Relaxed point defects in Cd2Ir2O7 (Fd-3m)

Each is one defect in a periodic cell, named by the atoms that it adds and removes. Nearby atoms may have rearranged, and its site needn't be the most stable one. Unless it was free, the lattice is the bulk crystal's, which may come from another functional.

One O vacancy (Cd16Ir16O55, net moment 4.7 μB), relaxed in r2SCAN:
87
Lattice="-0.0054 0.0054 10.1218 10.1218 0.0054 -0.0054 0.0054 10.1218 0.0054" pbc="T T T"
Ir 0.006 0.005 0.006
Ir 2.538 2.537 0.013
Ir 5.059 5.058 0.013
Ir 7.59 7.589 0.006
O 8.865 8.858 0.753
O 3.797 3.798 0.859
O 6.408 1.187 1.186
O 1.186 6.409 1.186
O 3.307 1.301 1.299
O 9.385 1.277 1.262
O 1.291 3.312 1.291
O 6.295 4.288 1.299
O 4.283 6.305 1.291
O 8.334 6.325 1.27
O 6.323 8.332 1.267
O 1.275 9.383 1.275
O 8.855 3.799 1.787
O 3.801 8.862 1.793
Cd 5.146 2.45 2.442
Cd 2.445 5.15 2.445
Ir 2.535 0.014 2.535
Ir 0.013 2.537 2.538
Ir 7.581 5.06 2.535
Ir 5.059 7.582 2.538
Cd 10.105 7.618 2.519
Cd 7.618 10.105 2.518
O 1.299 1.301 3.307
O 6.295 6.296 3.307
O 3.794 0.854 3.794
O 8.861 1.8 3.798
O 0.859 3.798 3.797
O 6.741 3.802 3.794
O 8.855 5.808 3.796
O 3.797 6.736 3.797
O 1.793 8.862 3.801
O 5.8 8.856 3.803
O 8.857 8.865 3.794
O 6.29 1.305 4.283
O 1.291 6.305 4.283
Ir 5.054 0.018 5.054
Cd 2.442 2.45 5.146
Ir 7.578 2.541 5.054
Ir 0.013 5.058 5.059
Cd 5.146 5.153 5.146
Ir 2.538 7.582 5.059
Cd 7.615 7.618 5.075
Cd 10.104 10.107 5.075
O 8.861 3.798 5.795
O 3.803 8.856 5.8
O 4.283 1.305 6.29
O 8.33 1.275 6.32
O 6.29 3.312 6.29
O 1.299 4.288 6.295
O 3.307 6.296 6.295
O 9.385 6.334 6.318
O 1.267 8.332 6.323
O 6.326 9.387 6.326
O 1.186 1.187 6.408
O 6.408 6.41 6.408
O 3.794 3.802 6.741
O 8.857 8.865 6.838
Ir 7.582 0.014 7.582
Ir 5.054 2.541 7.578
Cd 10.099 2.526 7.61
Ir 2.535 5.06 7.581
Cd 7.612 5.082 7.612
Ir 0.006 7.589 7.59
Cd 5.075 7.618 7.615
Cd 2.518 10.105 7.618
O 6.32 1.275 8.33
O 1.27 6.325 8.334
O 8.852 0.763 8.852
O 3.798 1.8 8.861
O 1.787 3.799 8.855
O 5.795 3.798 8.861
O 8.852 3.807 8.852
O 3.796 5.808 8.855
O 8.859 6.848 8.859
O 0.753 8.858 8.865
O 3.794 8.865 8.857
O 6.838 8.865 8.857
O 1.262 1.277 9.385
O 6.318 6.334 9.385
Cd 7.61 2.526 10.099
Cd 10.099 5.082 10.099
Cd 2.519 7.618 10.105
Cd 5.075 10.107 10.104
